Relaxed surfaces of Fe6GaAl (Cmmm)

Miller indices refer to the conventional cell with roughly a = 7.3 Å, b = 10.3 Å, c = 10.3 Å. A slab's termination, or an adsorbate's site, needn't be the most stable one. Unless it was free, the lattice is the bulk crystal's, which may come from another functional.

A (110) slab with Al7Fe2Ga3 beyond the crystal's formula (Al14Fe44Ga10, net moment 108.4 μB), relaxed in r2SCAN:
68
Lattice="6.3078 0 0 0 10.2975 0 0 0 26.0369" pbc="T T F"
Al 0.107 0 6.964
Ga 6.263 2.593 6.962
Ga 6.263 7.705 6.962
Fe 0.045 5.149 7.223
Al 2.166 3.803 7.574
Al 2.166 6.495 7.574
Fe 2.062 1.264 7.935
Fe 2.062 9.034 7.935
Ga 4.17 0 8.375
Fe 4.216 2.604 8.535
Al 4.27 5.149 8.541
Fe 4.216 7.694 8.535
Fe 6.284 1.264 9.302
Fe 0.004 3.813 9.292
Fe 0.004 6.484 9.292
Fe 6.284 9.034 9.302
Fe 2.112 5.149 9.988
Fe 2.117 0 10.07
Al 2.104 2.58 10.058
Al 2.104 7.717 10.058
Fe 4.208 1.284 10.751
Fe 4.21 3.867 10.783
Fe 4.21 6.431 10.783
Fe 4.208 9.013 10.751
Ga 0.012 0 11.539
Fe 0.004 2.57 11.537
Al 0.013 5.149 11.498
Fe 0.004 7.728 11.537
Fe 2.114 1.291 12.272
Fe 2.107 3.866 12.274
Fe 2.107 6.432 12.274
Fe 2.114 9.006 12.272
Fe 4.209 0 13.018
Ga 4.209 2.574 13.018
Fe 4.209 5.149 13.018
Ga 4.209 7.723 13.018
Fe 6.304 1.291 13.765
Fe 0.004 3.866 13.763
Fe 0.004 6.432 13.763
Fe 6.304 9.006 13.765
Ga 2.099 0 14.498
Fe 2.107 2.57 14.5
Al 2.097 5.149 14.539
Fe 2.107 7.728 14.5
Fe 4.21 1.284 15.286
Fe 4.208 3.867 15.254
Fe 4.208 6.431 15.254
Fe 4.21 9.013 15.286
Fe 6.302 0 15.967
Al 0.007 2.58 15.979
Fe 6.306 5.149 16.049
Al 0.007 7.717 15.979
Fe 2.134 1.264 16.735
Fe 2.107 3.813 16.745
Fe 2.107 6.484 16.745
Fe 2.134 9.034 16.735
Fe 4.202 2.604 17.502
Al 4.149 5.149 17.496
Fe 4.202 7.694 17.502
Ga 4.248 0 17.662
Fe 0.049 1.264 18.102
Fe 0.049 9.034 18.102
Al 6.253 3.803 18.463
Al 6.253 6.495 18.463
Fe 2.065 5.149 18.814
Al 2.003 0 19.073
Ga 2.155 2.593 19.075
Ga 2.155 7.705 19.075

A (110) slab with Al2Fe2Ga16 beyond the crystal's formula (Al10Fe50Ga24, net moment 122.4 μB), relaxed in r2SCAN:
84
Lattice="6.3078 0 0 0 10.2975 0 0 0 29.0205" pbc="T T F"
Ga 2.114 2.566 6.498
Ga 2.114 7.731 6.498
Ga 1.733 0 6.839
Al 1.839 5.149 6.928
Ga 4.195 1.269 7.615
Ga 4.195 9.028 7.615
Ga 4.197 3.877 7.653
Ga 4.197 6.42 7.653
Ga 0.079 2.581 8.416
Ga 0.079 7.716 8.416
Fe 6.249 0 8.617
Fe 6.254 5.149 8.644
Fe 2.045 1.262 9.248
Fe 2.045 9.036 9.248
Fe 2.042 3.889 9.267
Fe 2.042 6.409 9.267
Fe 4.205 2.57 10.013
Fe 4.205 7.727 10.013
Ga 4.146 0 10.081
Al 4.142 5.149 10.085
Fe 6.294 1.295 10.765
Fe 6.281 3.849 10.78
Fe 6.281 6.449 10.78
Fe 6.294 9.002 10.765
Fe 2.095 0 11.532
Al 2.105 2.578 11.492
Fe 2.087 5.149 11.542
Al 2.105 7.72 11.492
Fe 4.207 1.294 12.285
Fe 4.206 3.858 12.285
Fe 4.206 6.44 12.285
Fe 4.207 9.003 12.285
Ga 0.005 0 13.017
Fe 0.013 2.573 13.017
Al 0.002 5.149 13.02
Fe 0.013 7.724 13.017
Fe 2.107 1.29 13.758
Fe 2.102 3.858 13.762
Fe 2.102 6.44 13.762
Fe 2.107 9.007 13.758
Fe 4.209 0 14.51
Ga 4.209 2.577 14.51
Fe 4.209 5.149 14.51
Ga 4.209 7.72 14.51
Fe 0.004 1.29 15.263
Fe 0.009 3.858 15.258
Fe 0.009 6.44 15.258
Fe 0.004 9.007 15.263
Ga 2.105 0 16.004
Fe 2.098 2.573 16.003
Al 2.108 5.149 16
Fe 2.098 7.724 16.003
Fe 4.211 1.294 16.735
Fe 4.213 3.858 16.735
Fe 4.213 6.44 16.735
Fe 4.211 9.003 16.735
Fe 0.016 0 17.488
Al 0.006 2.578 17.528
Fe 0.023 5.149 17.478
Al 0.006 7.72 17.528
Fe 2.137 3.849 18.24
Fe 2.137 6.449 18.24
Fe 2.125 1.295 18.255
Fe 2.125 9.002 18.255
Ga 4.272 0 18.939
Al 4.277 5.149 18.935
Fe 4.213 2.57 19.007
Fe 4.213 7.727 19.007
Fe 0.066 1.262 19.772
Fe 0.069 3.889 19.753
Fe 0.069 6.409 19.753
Fe 0.066 9.036 19.772
Fe 2.169 0 20.404
Fe 2.165 5.149 20.376
Ga 2.032 2.581 20.605
Ga 2.032 7.716 20.605
Ga 4.224 1.269 21.406
Ga 4.222 3.877 21.368
Ga 4.222 6.42 21.368
Ga 4.224 9.028 21.406
Al 0.272 5.149 22.093
Ga 0.378 0 22.182
Ga 6.305 2.566 22.522
Ga 6.305 7.731 22.522
